Relaxed point defects in Al5LiTe2Sb4 (C2)

Each is one defect in a periodic cell, named by the atoms that it adds and removes. Nearby atoms may have rearranged, and its site needn't be the most stable one. Unless it was free, the lattice is the bulk crystal's, which may come from another functional.

Sb in place of one Li atom (Al20Li3Sb17Te8, charge -2), loosely relaxed in r2SCAN+rVV10:
48
Lattice="-3.0769 9.2005 0 -12.3077 0 0.0001 -0.013 0 12.3808" pbc="T T T"
Li -3.14 3.022 0.003
Li -6.147 5.968 0.013
Al -9.341 9.059 0.009
Sb -11.026 7.538 1.37
Sb -4.706 7.676 1.478
Te -10.868 1.522 1.633
Te -4.789 1.535 1.593
Te -7.802 4.614 1.606
Te -1.768 4.514 1.757
Al -9.342 6.268 3.026
Al -3.065 0.006 3.082
Al -3.146 6.296 3.131
Al -12.31 9.122 3.093
Al -12.402 3.099 3.2
Al -6.294 3.144 3.157
Sb -4.576 4.609 4.579
Sb -10.787 4.664 4.642
Sb -7.73 7.715 4.605
Sb -1.586 1.528 4.723
Sb -7.819 1.608 4.656
Sb -13.853 7.685 4.729
Al -6.072 6.183 6.049
Al -6.2 0.095 6.112
Al -3.073 3.136 6.241
Al -12.333 6.126 6.25
Al -0.014 0.008 6.279
Al -9.334 3.126 6.274
Sb -7.618 4.727 7.574
Sb -4.646 1.559 7.71
Sb -4.655 7.651 7.75
Sb -10.852 7.844 7.66
Sb -13.857 4.63 7.837
Sb -10.906 1.622 7.862
Al -8.987 6.576 9.019
Al -6.166 3.153 9.191
Al -9.367 0.013 9.341
Al -6.294 9.105 9.271
Al -3.025 6.262 9.36
Al -12.393 3.179 9.584
Te -9.901 4.4 9.942
Te -4.596 4.58 10.739
Te -1.695 1.406 10.805
Te -7.667 1.571 10.852
Sb -7.633 7.66 10.959
Sb -13.67 7.568 11.05
Sb -12.011 4.456 11.85
Al -3.109 9.113 12.326
Li -9.484 3.197 12.379

Sb in place of one Li atom (Al20Li3Sb17Te8, charge -4), loosely relaxed in r2SCAN+rVV10:
48
Lattice="-3.0769 9.2005 0 -12.3077 0 0.0001 -0.013 0 12.3808" pbc="T T T"
Sb -10.732 7.656 1.355
Te -4.617 1.56 1.491
Te -7.894 4.399 1.528
Te -13.767 4.58 1.532
Sb -4.701 7.6 1.463
Te -11.219 0.968 2.895
Al -6.177 3.145 3.05
Al -9.164 6.201 2.98
Al -2.965 6.234 3.011
Al -2.989 0.008 3.066
Al -12.02 9.005 3.234
Al -12.368 3.237 3.336
Sb -4.499 4.628 4.505
Sb -7.564 1.568 4.618
Sb -7.637 7.688 4.567
Sb -1.684 1.639 4.747
Sb -10.649 4.724 4.685
Sb -13.623 7.406 4.771
Al -12.106 0.082 5.902
Al -6.039 6.14 6.039
Al -9.262 9.124 6.12
Al -9.148 3.08 6.156
Al -3.114 3.173 6.299
Al -12.125 6.029 6.469
Sb -4.521 7.723 7.513
Sb -4.7 1.536 7.598
Sb -7.6 4.698 7.624
Sb -10.745 1.593 7.673
Sb -10.927 7.985 7.774
Sb -13.722 4.456 7.928
Al -9.164 6.472 8.946
Al -6.333 9.026 9
Al -3.02 6.208 9.132
Al -6.084 3.118 9.174
Al -12.094 2.92 9.631
Al -9.992 0.741 10.137
Te -10.402 4.813 10.437
Te -1.874 1.323 10.536
Te -4.548 4.636 10.661
Sb -7.617 7.596 10.763
Te -7.56 1.807 10.928
Sb -13.883 7.539 10.871
Al -3.291 9.105 12.146
Sb -11.068 2.109 12.178
Li -12.124 5.906 12.181
Al -9.189 9.165 12.189
Li -3.015 3.062 12.258
Li -6.255 5.908 12.371

Sb in place of one Li atom (Al20Li3Sb17Te8, charge +1, atomic moments summing to 0.4 μB), loosely relaxed in r2SCAN+rVV10:
48
Lattice="-3.0769 9.2005 0 -12.3077 0 0.0001 -0.013 0 12.3808" pbc="T T T"
Li -9.239 3.096 0.017
Al -15.349 9.098 0.015
Sb -12.023 5.446 0.38
Sb -4.745 7.696 1.435
Te -4.76 1.529 1.578
Te -10.864 1.602 1.561
Te -7.743 4.616 1.59
Sb -10.748 7.751 1.561
Te -2.047 4.42 1.905
Al -9.305 0.017 3.109
Al -3.065 0.001 3.088
Al -6.254 3.138 3.147
Al -9.2 6.186 3.118
Al -12.425 3.134 3.169
Al -3.296 6.346 3.193
Sb -7.744 1.556 4.628
Sb -10.788 4.648 4.598
Sb -1.572 1.528 4.685
Sb -4.683 4.64 4.673
Sb -13.867 7.679 4.666
Sb -7.668 7.696 4.662
Al -6.158 0.04 6.144
Al -9.265 3.103 6.156
Al -3.085 3.121 6.169
Al -12.31 6.147 6.182
Al -6.161 6.155 6.231
Al -3.101 9.189 6.209
Sb -10.742 1.519 7.691
Sb -4.592 1.554 7.689
Sb -7.719 4.628 7.693
Sb -1.565 4.654 7.734
Sb -10.795 7.74 7.669
Sb -4.605 7.678 7.78
Al -12.241 3.116 9.128
Al -9.093 6.373 9.137
Al -6.108 3.118 9.166
Al -3.082 0.028 9.28
Al -3.04 6.194 9.34
Al -12.346 9.166 9.285
Te -10.431 4.534 10.452
Te -4.583 4.557 10.737
Te -7.662 1.578 10.784
Te -1.402 1.584 10.804
Sb -7.567 7.669 10.881
Sb -13.701 7.594 10.963
Li -3.162 2.957 12.32
Al -9.236 9.137 12.254
Li -6.141 5.971 12.36

Sb in place of one Li atom (Al20Li3Sb17Te8, charge +3, atomic moments summing to 0.5 μB), loosely relaxed in r2SCAN+rVV10:
48
Lattice="-3.0769 9.2005 0 -12.3077 0 0.0001 -0.013 0 12.3808" pbc="T T T"
Li -9.228 3.06 0.051
Al -3.142 9.16 0.113
Sb -4.736 7.603 1.449
Te -4.692 1.539 1.584
Te -10.833 1.571 1.582
Te -7.727 4.555 1.606
Sb -10.69 7.798 1.603
Te -1.724 4.525 1.763
Al -9.18 6.101 3.129
Al -6.133 9.144 3.075
Al -9.288 0.018 3.172
Al -12.334 3.072 3.235
Al -6.224 3.089 3.166
Al -3.206 6.299 3.165
Sb -4.623 4.605 4.633
Sb -7.687 7.671 4.642
Sb -7.713 1.533 4.677
Sb -1.598 1.524 4.652
Sb -10.758 4.624 4.656
Sb -13.858 7.667 4.687
Al -0.021 0.004 6.192
Al -9.219 3.096 6.196
Al -3.096 3.084 6.178
Al -12.313 6.129 6.197
Al -6.163 6.116 6.181
Al -9.222 9.191 6.176
Sb -10.755 1.543 7.705
Sb -4.594 1.521 7.702
Sb -7.698 4.617 7.746
Sb -1.563 4.616 7.723
Sb -10.77 7.672 7.702
Sb -4.647 7.688 7.719
Al -9.166 0.037 9.216
Al -12.311 3.069 9.174
Al -6.078 3.101 9.184
Al -3.144 6.109 9.226
Al -9.11 6.311 9.221
Al -6.2 9.168 9.285
Te -10.608 4.551 10.632
Sb -13.942 7.809 10.743
Te -1.468 1.54 10.811
Te -7.66 1.598 10.807
Te -4.571 4.548 10.758
Sb -7.582 7.631 10.923
Al -9.18 9.185 12.265
Li -3.107 3.014 12.357
Li -6.164 5.92 12.361
Sb -12.333 6.099 12.372

Sb in place of one Li atom (Al20Li3Sb17Te8, charge -1, atomic moments summing to 0.4 μB), relaxed in r2SCAN+rVV10:
48
Lattice="-3.0769 9.2005 0 -12.3077 0 0.0001 -0.013 0 12.3808" pbc="T T T"
Li -3.118 2.966 0.007
Li -6.129 5.926 0.001
Al -3.064 9.035 0.011
Al -9.317 9.069 0.026
Sb -11.013 7.562 1.385
Sb -4.721 7.638 1.496
Te -4.784 1.545 1.607
Te -10.881 1.567 1.577
Te -7.801 4.623 1.614
Te -1.817 4.518 1.775
Al -9.34 6.266 3.04
Al -3.074 -0.001 3.085
Al -12.285 9.18 3.079
Al -12.423 3.106 3.201
Al -6.291 3.155 3.167
Al -3.152 6.309 3.17
Sb -10.789 4.649 4.638
Sb -4.587 4.614 4.596
Sb -7.734 7.71 4.61
Sb -1.589 1.519 4.711
Sb -7.81 1.626 4.678
Sb -13.835 7.727 4.709
Al -6.194 0.086 6.116
Al -6.099 6.168 6.063
Al -3.093 3.11 6.217
Al -12.325 6.14 6.219
Al -0.013 0.012 6.275
Al -9.342 3.12 6.296
Sb -7.623 4.704 7.608
Sb -4.634 1.539 7.718
Sb -4.669 7.656 7.729
Sb -10.82 7.809 7.666
Sb -1.574 4.637 7.769
Sb -10.913 1.606 7.888
Al -8.948 6.569 9.058
Al -6.15 3.124 9.197
Al -3.076 6.213 9.302
Al -6.254 9.119 9.286
Al -12.397 9.189 9.331
Al -12.435 3.224 9.528
Te -9.98 4.423 9.963
Te -4.565 4.534 10.74
Te -1.595 1.369 10.83
Te -7.668 1.562 10.859
Sb -13.697 7.503 10.977
Sb -7.592 7.676 10.986
Sb -12.153 4.682 11.812
Li -9.448 3.256 12.353

Sb in place of one Li atom (Al20Li3Sb17Te8, charge -3, atomic moments summing to 0.4 μB), relaxed in r2SCAN+rVV10:
48
Lattice="-3.0769 9.2005 0 -12.3077 0 0.0001 -0.013 0 12.3808" pbc="T T T"
Li -6.231 5.822 0.023
Sb -10.738 7.616 1.444
Sb -4.704 7.571 1.417
Te -4.608 1.512 1.55
Te -7.935 4.36 1.507
Te -13.762 4.533 1.609
Te -11.017 1.044 2.194
Al -6.209 3.132 3.034
Al -9.145 6.149 3.022
Al -2.988 6.231 3.015
Al -6.028 9.134 3.086
Al -12.288 3.083 3.288
Al -12.073 9.008 3.265
Sb -4.503 4.589 4.485
Sb -7.6 1.572 4.63
Sb -7.613 7.648 4.604
Sb -1.541 1.527 4.741
Sb -10.675 4.659 4.678
Sb -13.705 7.504 4.763
Al -6.023 6.075 6.062
Al -9.26 9.117 6.106
Al -9.163 3.075 6.192
Al -3.082 3.096 6.211
Al -15.261 9.164 6.183
Al -12.164 6.067 6.4
Sb -4.653 1.495 7.599
Sb -10.76 1.603 7.725
Sb -7.574 4.638 7.66
Sb -4.585 7.642 7.651
Sb -1.541 4.564 7.831
Sb -10.901 7.956 7.758
Al -9.034 6.52 8.905
Al -6.368 8.994 9.114
Al -6.016 3.093 9.191
Al -2.989 6.275 9.287
Al -12.339 2.997 9.412
Te -10.726 5.049 10.13
Al -9.932 0.848 10.162
Te -1.875 1.306 10.608
Te -4.507 4.613 10.718
Sb -7.615 7.529 10.856
Te -7.482 1.776 10.968
Sb -13.796 7.668 11.004
Sb -11.074 2.638 11.83
Al -0.144 0.014 12.277
Li -3.014 3.038 12.338
Li -12.125 5.868 12.275
Al -9.179 9.106 12.278

Li in place of one Te atom (Al20Li5Sb16Te7, charge +1), relaxed in r2SCAN+rVV10:
48
Lattice="-3.0769 9.2005 0 -12.3077 0 0.0001 -0.013 0 12.3808" pbc="T T T"
Li -6.125 6.101 0.096
Li -9.562 2.861 0.237
Al -12.287 0.633 0.344
Li -13.615 7.538 1.435
Sb -10.77 7.625 1.393
Te -1.638 4.709 1.511
Sb -4.557 7.87 1.468
Te -4.662 1.573 1.581
Te -7.776 4.503 1.581
Al -12.32 2.855 2.628
Al -9.245 6.129 3.086
Al -3.162 6.236 3.091
Al -6.182 3.122 3.151
Al -6.14 9.177 3.158
Al -11.774 8.89 3.439
Sb -10.874 4.497 4.413
Sb -1.525 1.654 4.54
Sb -4.62 4.681 4.643
Sb -13.814 7.706 4.63
Sb -7.733 7.668 4.664
Sb -7.624 1.627 4.787
Al -12.306 0.114 6.117
Al -9.324 3.171 6.142
Al -12.269 6.088 6.134
Al -3.01 3.204 6.187
Al -6.158 6.192 6.215
Al -6.098 0.015 6.29
Sb -10.765 1.591 7.707
Sb -4.532 1.613 7.728
Sb -7.758 4.673 7.703
Sb -10.797 7.674 7.742
Sb -4.607 7.79 7.682
Sb -13.87 4.778 7.81
Al -12.281 3.166 9.206
Al -6.12 3.18 9.168
Al -9.264 0.045 9.3
Al -3.088 0.023 9.309
Al -9.197 6.242 9.318
Al -3.073 6.436 9.377
Te -4.669 4.762 10.676
Te -7.668 1.651 10.826
Te -1.59 1.731 10.821
Te -10.66 4.53 10.759
Sb -7.613 7.686 10.908
Sb -13.924 8.046 11.046
Li -12.374 6.04 12.065
Al -6.137 0.005 12.312
Li -3.249 3.243 12.322

Li in place of one Te atom (Al20Li5Sb16Te7, charge +3), loosely relaxed in r2SCAN+rVV10:
48
Lattice="-3.0769 9.2005 0 -12.3077 0 0.0001 -0.013 0 12.3808" pbc="T T T"
Li -12.368 5.89 0.032
Al -9.275 9.19 0.02
Li -2.974 3.003 0.075
Al -3.103 9.021 0.086
Li -8.45 6.152 0.547
Sb -10.891 7.626 1.426
Sb -4.734 7.492 1.539
Te -4.579 1.469 1.593
Te -10.85 1.521 1.654
Te -1.567 4.526 1.685
Al -3.047 6.162 3.097
Al -12.323 9.134 3.123
Al -6.02 9.115 3.147
Al -12.376 3.08 3.228
Al -5.804 2.732 3.518
Al -9.619 6.607 3.49
Sb -7.751 1.5 4.688
Sb -1.523 1.497 4.737
Sb -10.728 4.573 4.68
Sb -4.544 4.655 4.712
Sb -13.846 7.64 4.683
Sb -7.593 7.658 4.721
Al -3.032 3.061 6.249
Al -12.322 6.102 6.21
Al -9.217 9.168 6.24
Al -9.186 3.098 6.273
Al -6.133 6.088 6.299
Al -15.353 9.158 6.263
Sb -4.576 1.506 7.731
Sb -10.801 7.655 7.721
Sb -10.709 1.517 7.762
Sb -13.837 4.606 7.781
Sb -7.682 4.608 7.823
Sb -4.582 7.628 7.806
Al -12.243 3.083 9.229
Al -6.044 3.09 9.226
Al -9.257 6.185 9.255
Al -12.307 9.138 9.326
Al -6.133 9.183 9.292
Al -2.981 6.173 9.358
Te -7.613 1.606 10.833
Te -4.434 4.432 10.765
Te -10.753 4.629 10.773
Sb -7.781 7.743 10.815
Te -1.442 1.509 10.858
Sb -13.747 7.643 10.976
Li -10.003 2.283 11.642
Li -5.597 6.566 11.614

Li in place of one Te atom (Al20Li5Sb16Te7, charge -1), loosely relaxed in r2SCAN+rVV10:
48
Lattice="-3.0769 9.2005 0 -12.3077 0 0.0001 -0.013 0 12.3808" pbc="T T T"
Li -5.951 6.219 0.061
Al -11.541 0.468 1.232
Sb -10.817 7.451 1.415
Te -4.686 1.427 1.57
Te -1.806 4.559 1.553
Sb -4.417 7.927 1.554
Te -7.637 4.572 1.663
Li -9.641 2.608 2.2
Al -12.492 2.774 2.643
Al -12.505 8.96 2.803
Al -9.308 6.134 3.113
Al -3.215 6.152 3.125
Al -6.213 2.931 3.181
Al -6.133 9.092 3.191
Sb -10.913 4.424 4.418
Sb -7.883 1.369 4.508
Sb -1.576 1.563 4.643
Sb -4.703 4.54 4.663
Sb -13.879 7.55 4.65
Sb -7.75 7.591 4.696
Al -9.331 3.008 6.061
Al -12.364 5.992 6.139
Al -3.124 9.129 6.139
Al -9.344 9.161 6.14
Al -3.081 3.127 6.229
Al -6.224 6.057 6.25
Sb -4.648 1.484 7.639
Sb -10.821 1.497 7.672
Sb -7.854 4.541 7.719
Sb -10.903 7.636 7.675
Sb -4.674 7.637 7.729
Sb -1.632 4.689 7.85
Al -6.12 3.07 9.139
Al -12.42 2.977 9.193
Al -9.377 6.167 9.254
Al -12.46 9.137 9.316
Al -6.252 9.151 9.269
Al -3.064 6.412 9.488
Te -1.528 1.4 10.745
Te -10.9 4.53 10.723
Te -4.65 4.591 10.719
Te -7.628 1.497 10.779
Sb -7.707 7.537 10.84
Sb -13.869 7.972 11.196
Li -8.45 3.951 11.552
Li -3.138 2.951 12.229
Li -12.5 5.964 12.322
Al -9.271 8.994 12.368

Li in place of one Te atom (Al20Li5Sb16Te7, charge -3), loosely relaxed in r2SCAN+rVV10:
48
Lattice="-3.0769 9.2005 0 -12.3077 0 0.0001 -0.013 0 12.3808" pbc="T T T"
Li -5.915 6.23 0.116
Al -11.453 0.99 1.094
Sb -10.907 7.549 1.398
Te -4.695 1.474 1.538
Te -7.836 4.433 1.502
Sb -4.234 8.105 1.471
Te -1.683 4.561 1.633
Li -9.738 2.653 2.691
Al -12.609 9.154 2.772
Al -12.437 2.752 2.9
Al -9.356 6.139 3.015
Al -6.269 3 3.126
Al -3.142 6.235 3.052
Al -6.071 9.102 3.09
Sb -7.828 1.388 4.531
Sb -10.894 4.527 4.518
Sb -4.686 4.606 4.565
Sb -13.845 7.608 4.641
Sb -7.726 7.592 4.564
Sb -1.691 1.525 4.726
Al -9.292 3.036 6.077
Al -3.128 9.136 6.144
Al -9.262 9.163 6.109
Al -3.174 3.094 6.195
Al -12.343 6.059 6.163
Al -6.195 6.114 6.173
Sb -10.762 1.472 7.658
Sb -4.654 1.479 7.699
Sb -7.765 4.562 7.68
Sb -1.594 4.576 7.733
Sb -10.765 7.614 7.656
Sb -4.645 7.618 7.734
Al -12.339 2.984 9.184
Al -6.141 3.071 9.189
Al -12.411 9.003 9.235
Al -3.071 0.009 9.315
Al -9.224 6.167 9.265
Al -2.965 6.252 9.341
Te -7.664 1.479 10.746
Te -10.789 4.54 10.673
Te -4.635 4.595 10.714
Te -1.429 1.484 10.828
Sb -7.623 7.597 10.873
Sb -13.978 7.874 10.94
Li -9.569 2.717 12.177
Li -12.508 5.995 12.198
Li -3.09 3.036 12.277
Al -9.289 9.018 12.336

Li in place of one Te atom (Al20Li5Sb16Te7, charge +2, atomic moments summing to 0.3 μB), relaxed in r2SCAN+rVV10:
48
Lattice="-3.0769 9.2005 0 -12.3077 0 0.0001 -0.013 0 12.3808" pbc="T T T"
Li -3.022 3.05 0.015
Li -12.361 5.944 0.03
Al -3.055 9.061 0.045
Al -9.133 9.125 0.054
Li -6.083 5.738 0.211
Li -9.25 5.908 0.158
Sb -4.643 7.564 1.525
Sb -10.886 7.703 1.464
Te -4.573 1.514 1.611
Te -10.825 1.552 1.651
Te -1.571 4.558 1.671
Al -6.153 3.147 3.066
Al -3.041 6.189 3.145
Al -6.006 9.158 3.118
Al -9.219 0 3.186
Al -12.363 3.124 3.215
Al -9.498 6.56 3.404
Sb -7.647 1.582 4.624
Sb -4.567 4.598 4.648
Sb -1.497 1.526 4.721
Sb -10.706 4.606 4.676
Sb -13.795 7.649 4.713
Sb -7.555 7.687 4.71
Al -6.107 0.026 6.191
Al -9.151 3.085 6.215
Al -3.051 3.055 6.222
Al -6.085 6.075 6.245
Al -15.337 9.177 6.243
Al -12.274 6.115 6.256
Sb -10.672 1.52 7.732
Sb -10.719 7.685 7.726
Sb -4.526 1.471 7.778
Sb -7.652 4.596 7.787
Sb -1.557 4.615 7.779
Sb -4.572 7.639 7.772
Al -12.29 3.016 9.168
Al -5.999 3.101 9.219
Al -9.16 6.21 9.267
Al -12.263 9.157 9.308
Al -2.996 6.226 9.364
Al -6.129 9.075 9.356
Te -10.795 4.618 10.68
Te -7.497 1.527 10.817
Te -1.464 1.504 10.849
Te -4.519 4.573 10.784
Sb -13.715 7.675 10.942
Sb -7.577 7.511 11.019
Li -9.696 2.509 11.837

Li in place of one Te atom (Al20Li5Sb16Te7, charge -2, atomic moments summing to 0.3 μB), loosely relaxed in r2SCAN+rVV10:
48
Lattice="-3.0769 9.2005 0 -12.3077 0 0.0001 -0.013 0 12.3808" pbc="T T T"
Li -5.958 6.197 0.109
Al -11.464 0.796 1.222
Sb -10.849 7.512 1.378
Te -4.689 1.475 1.533
Te -7.849 4.405 1.506
Sb -4.295 8.055 1.481
Te -1.728 4.597 1.569
Li -9.703 2.612 2.699
Al -12.464 2.84 2.794
Al -12.507 9.058 2.799
Al -9.323 6.125 3.025
Al -6.264 2.987 3.118
Al -3.164 6.229 3.071
Al -6.087 9.126 3.108
Sb -7.819 1.382 4.548
Sb -10.898 4.512 4.491
Sb -4.697 4.597 4.57
Sb -13.843 7.596 4.644
Sb -7.718 7.593 4.58
Sb -1.628 1.571 4.671
Al -9.298 3.035 6.076
Al -9.268 9.14 6.124
Al -3.113 9.16 6.124
Al -3.139 3.129 6.186
Al -12.351 6.044 6.169
Al -6.189 6.111 6.183
Sb -10.777 1.493 7.66
Sb -4.649 1.504 7.666
Sb -7.78 4.574 7.677
Sb -10.798 7.609 7.672
Sb -4.64 7.65 7.711
Sb -1.629 4.647 7.778
Al -12.374 3.006 9.169
Al -6.128 3.103 9.168
Al -3.102 0.002 9.276
Al -9.244 6.162 9.274
Al -12.407 9.063 9.256
Al -2.999 6.357 9.406
Te -7.644 1.496 10.74
Te -10.806 4.525 10.68
Te -4.63 4.625 10.709
Te -1.457 1.456 10.773
Sb -7.623 7.591 10.855
Sb -13.895 7.92 11.048
Li -9.594 2.686 12.179
Li -3.101 3.013 12.235
Li -12.469 5.978 12.223
Al -9.267 9.023 12.322

Li in place of one Sb atom (Al20Li5Sb15Te8, charge +2), loosely relaxed in r2SCAN+rVV10:
48
Lattice="-3.0769 9.2005 0 -12.3077 0 0.0001 -0.013 0 12.3808" pbc="T T T"
Al -0.002 0.002 0.02
Li -3.107 3.099 0.182
Al -9.621 9.131 0.276
Li -11.882 6.665 0.505
Te -10.762 1.609 1.528
Sb -4.647 7.679 1.465
Te -4.73 1.486 1.631
Te -13.686 4.767 1.612
Te -7.621 4.553 1.663
Al -8.876 0.003 2.746
Al -12.298 3.099 3.134
Al -3.014 6.335 3.079
Al -6.055 9.18 3.092
Al -6.048 3.137 3.271
Al -8.82 5.824 3.529
Sb -13.638 7.807 4.5
Sb -7.648 1.553 4.619
Sb -1.54 1.603 4.652
Sb -10.772 4.597 4.729
Sb -4.486 4.746 4.681
Sb -7.607 7.765 4.737
Al -12.215 0.071 6.123
Al -6.152 0.057 6.238
Al -9.142 3.086 6.24
Al -3.02 3.154 6.234
Al -12.29 6.252 6.194
Al -6.078 6.184 6.282
Sb -10.69 1.558 7.746
Sb -4.57 1.596 7.741
Sb -13.834 4.732 7.773
Sb -7.677 4.685 7.821
Sb -10.758 7.736 7.761
Sb -4.621 7.838 7.767
Al -12.21 3.139 9.191
Al -9.219 0.017 9.342
Al -6.039 3.16 9.259
Al -3.062 6.358 9.289
Al -3.222 0.022 9.421
Al -9.235 6.282 9.352
Te -1.494 1.649 10.839
Te -10.841 4.736 10.825
Te -4.496 4.67 10.789
Te -7.666 1.661 10.86
Sb -13.756 7.726 10.978
Sb -7.838 7.714 11.103
Li -13.646 4.929 11.164
Li -9.284 3.214 12.359
Li -6.158 6.074 12.375

Li in place of one Sb atom (Al20Li5Sb15Te8, charge +4), relaxed in r2SCAN+rVV10:
48
Lattice="-3.0769 9.2005 0 -12.3077 0 0.0001 -0.013 0 12.3808" pbc="T T T"
Li -9.246 3.119 0.03
Al -3.089 9.153 0.013
Li -6.052 5.94 0.082
Li -3.06 3.102 0.232
Li -11.865 6.382 0.299
Sb -4.679 7.679 1.45
Te -4.72 1.5 1.646
Te -10.847 1.636 1.576
Te -7.726 4.583 1.642
Te -13.708 4.819 1.598
Al -3.113 6.29 3.047
Al -6.032 9.173 3.1
Al -12.384 3.182 3.16
Al -6.174 3.151 3.197
Al -9.615 0.387 3.53
Al -8.844 5.838 3.575
Sb -4.554 4.684 4.627
Sb -7.645 1.585 4.731
Sb -1.567 1.625 4.656
Sb -13.877 7.642 4.735
Sb -7.616 7.79 4.72
Sb -10.796 4.611 4.755
Al -12.314 0.105 6.208
Al -3.051 3.167 6.217
Al -6.075 6.196 6.226
Al -6.132 0.023 6.279
Al -9.167 3.133 6.302
Al -12.271 6.203 6.302
Sb -4.56 1.597 7.729
Sb -10.691 1.552 7.757
Sb -13.851 4.694 7.808
Sb -7.661 4.728 7.781
Sb -10.749 7.735 7.79
Sb -4.594 7.785 7.756
Al -12.202 3.114 9.196
Al -5.997 3.237 9.18
Al -3.083 0.048 9.31
Al -9.214 6.259 9.311
Al -3.031 6.361 9.314
Al -12.31 9.194 9.324
Te -7.633 1.719 10.765
Te -4.455 4.645 10.79
Te -10.757 4.668 10.809
Te -1.466 1.643 10.86
Sb -7.529 7.573 10.922
Sb -13.706 7.718 11.006
Li -13.679 4.839 11.097
Al -5.752 0.339 11.899

Li in place of one Sb atom (Al20Li5Sb15Te8, charge -2), relaxed in r2SCAN+rVV10:
48
Lattice="-3.0769 9.2005 0 -12.3077 0 0.0001 -0.013 0 12.3808" pbc="T T T"
Li -6.103 6.006 0.02
Al -12.217 0.037 0.137
Li -9.124 3.113 0.057
Li -3.158 3.027 0.196
Al -9.628 8.528 0.307
Li -11.763 6.856 0.82
Sb -4.651 7.72 1.505
Te -4.844 1.358 1.616
Te -10.731 1.595 1.679
Te -7.687 4.68 1.71
Te -13.769 4.772 1.666
Al -9.524 6.685 2.735
Al -11.762 8.76 2.872
Al -3.056 0.011 3.144
Al -6.224 3.105 3.175
Al -12.262 3.161 3.182
Al -3.081 6.335 3.166
Sb -7.732 1.511 4.642
Sb -4.588 4.673 4.646
Sb -10.671 4.782 4.558
Sb -7.742 7.685 4.609
Sb -1.536 1.627 4.674
Sb -13.757 7.769 4.666
Al -9.21 3.164 6.126
Al -12.264 0.051 6.182
Al -6.107 0.07 6.19
Al -3.035 3.188 6.231
Al -12.261 6.185 6.187
Al -6.184 6.197 6.189
Sb -10.689 1.586 7.725
Sb -4.553 1.614 7.74
Sb -4.628 7.769 7.734
Sb -13.803 4.715 7.818
Sb -7.702 4.672 7.772
Sb -10.731 7.735 7.758
Al -12.158 3.144 9.246
Al -9.144 0.083 9.345
Al -6.091 3.151 9.252
Al -3.017 6.384 9.323
Al -3.129 0.02 9.35
Al -9.145 6.306 9.353
Te -4.457 4.646 10.757
Te -7.507 1.554 10.872
Te -1.429 1.627 10.875
Te -10.739 4.706 10.863
Sb -7.62 7.727 10.992
Sb -13.683 7.776 11.007
Li -13.461 5.075 11.294

Li in place of one Sb atom (Al20Li5Sb15Te8, charge -4), loosely relaxed in r2SCAN+rVV10:
48
Lattice="-3.0769 9.2005 0 -12.3077 0 0.0001 -0.013 0 12.3808" pbc="T T T"
Li -6.109 5.965 0.038
Al -9.234 9.07 0
Li -9.207 3.015 0.08
Li -2.986 3.047 0.07
Li -12.204 5.968 0.101
Al -15.287 9.032 0.076
Sb -4.607 7.575 1.545
Te -4.618 1.493 1.611
Sb -10.631 7.571 1.649
Te -10.768 1.437 1.688
Te -7.637 4.524 1.682
Te -13.793 4.474 1.788
Al -3.029 6.166 3.184
Al -12.11 9.131 3.247
Al -6.056 9.108 3.161
Al -6.222 2.97 3.269
Li -12.023 5.861 3.323
Al -9.228 5.906 3.408
Al -12.012 3.097 3.585
Sb -1.521 1.478 4.741
Sb -4.584 4.576 4.692
Sb -7.631 7.642 4.697
Sb -13.752 7.59 4.807
Sb -7.873 1.698 4.869
Al -10.277 4.251 5.083
Al -12.053 5.821 6.149
Al -9.299 9.197 6.138
Al -3.059 3.036 6.265
Al -6.185 6.07 6.291
Al -15.35 9.155 6.325
Sb -10.639 1.641 7.55
Sb -7.924 4.493 7.525
Sb -10.815 7.642 7.74
Sb -4.654 1.519 7.768
Sb -13.836 4.573 7.812
Sb -4.608 7.599 7.827
Al -12.194 2.965 9.181
Al -6.218 3.218 9.163
Al -9.167 6.149 9.209
Al -12.447 9.172 9.218
Al -6.217 9.134 9.32
Al -3.022 6.131 9.391
Te -10.708 4.521 10.743
Te -7.646 1.515 10.806
Te -4.531 4.507 10.819
Te -1.437 1.465 10.879
Sb -13.725 7.57 10.946
Sb -7.646 7.582 10.914

Li in place of one Sb atom (Al20Li5Sb15Te8, charge +1, atomic moments summing to 0.3 μB), relaxed in r2SCAN+rVV10:
48
Lattice="-3.0769 9.2005 0 -12.3077 0 0.0001 -0.013 0 12.3808" pbc="T T T"
Li -6.127 6.05 0
Al -15.355 9.193 0.05
Li -3.118 3.063 0.187
Al -9.677 9.062 0.425
Li -11.756 6.571 0.571
Sb -4.654 7.696 1.485
Te -10.768 1.627 1.556
Te -7.627 4.578 1.649
Te -13.708 4.747 1.631
Te -4.751 1.475 1.67
Al -8.842 0.014 2.732
Al -9.162 6.201 3.054
Al -3.023 6.335 3.091
Al -6.076 9.177 3.148
Al -12.282 3.135 3.191
Al -6.107 3.182 3.259
Sb -13.621 7.799 4.498
Sb -7.642 1.555 4.633
Sb -1.528 1.605 4.679
Sb -10.688 4.668 4.653
Sb -4.498 4.738 4.687
Sb -7.654 7.689 4.683
Al -12.204 0.062 6.139
Al -6.109 0.036 6.208
Al -9.154 3.128 6.199
Al -3.024 3.157 6.246
Al -12.251 6.216 6.162
Al -6.114 6.184 6.26
Sb -10.671 1.568 7.735
Sb -10.749 7.733 7.749
Sb -4.569 1.587 7.754
Sb -13.818 4.735 7.772
Sb -7.677 4.675 7.831
Sb -4.63 7.82 7.773
Al -12.211 3.122 9.191
Al -9.191 0.026 9.345
Al -6.049 3.145 9.277
Al -3.036 6.366 9.298
Al -3.239 0.003 9.445
Al -9.237 6.276 9.36
Te -1.48 1.622 10.85
Te -10.827 4.699 10.829
Te -4.469 4.66 10.784
Te -7.634 1.622 10.886
Sb -13.708 7.72 11.003
Sb -7.862 7.691 11.146
Li -13.633 4.939 11.193
Li -9.235 3.191 12.375
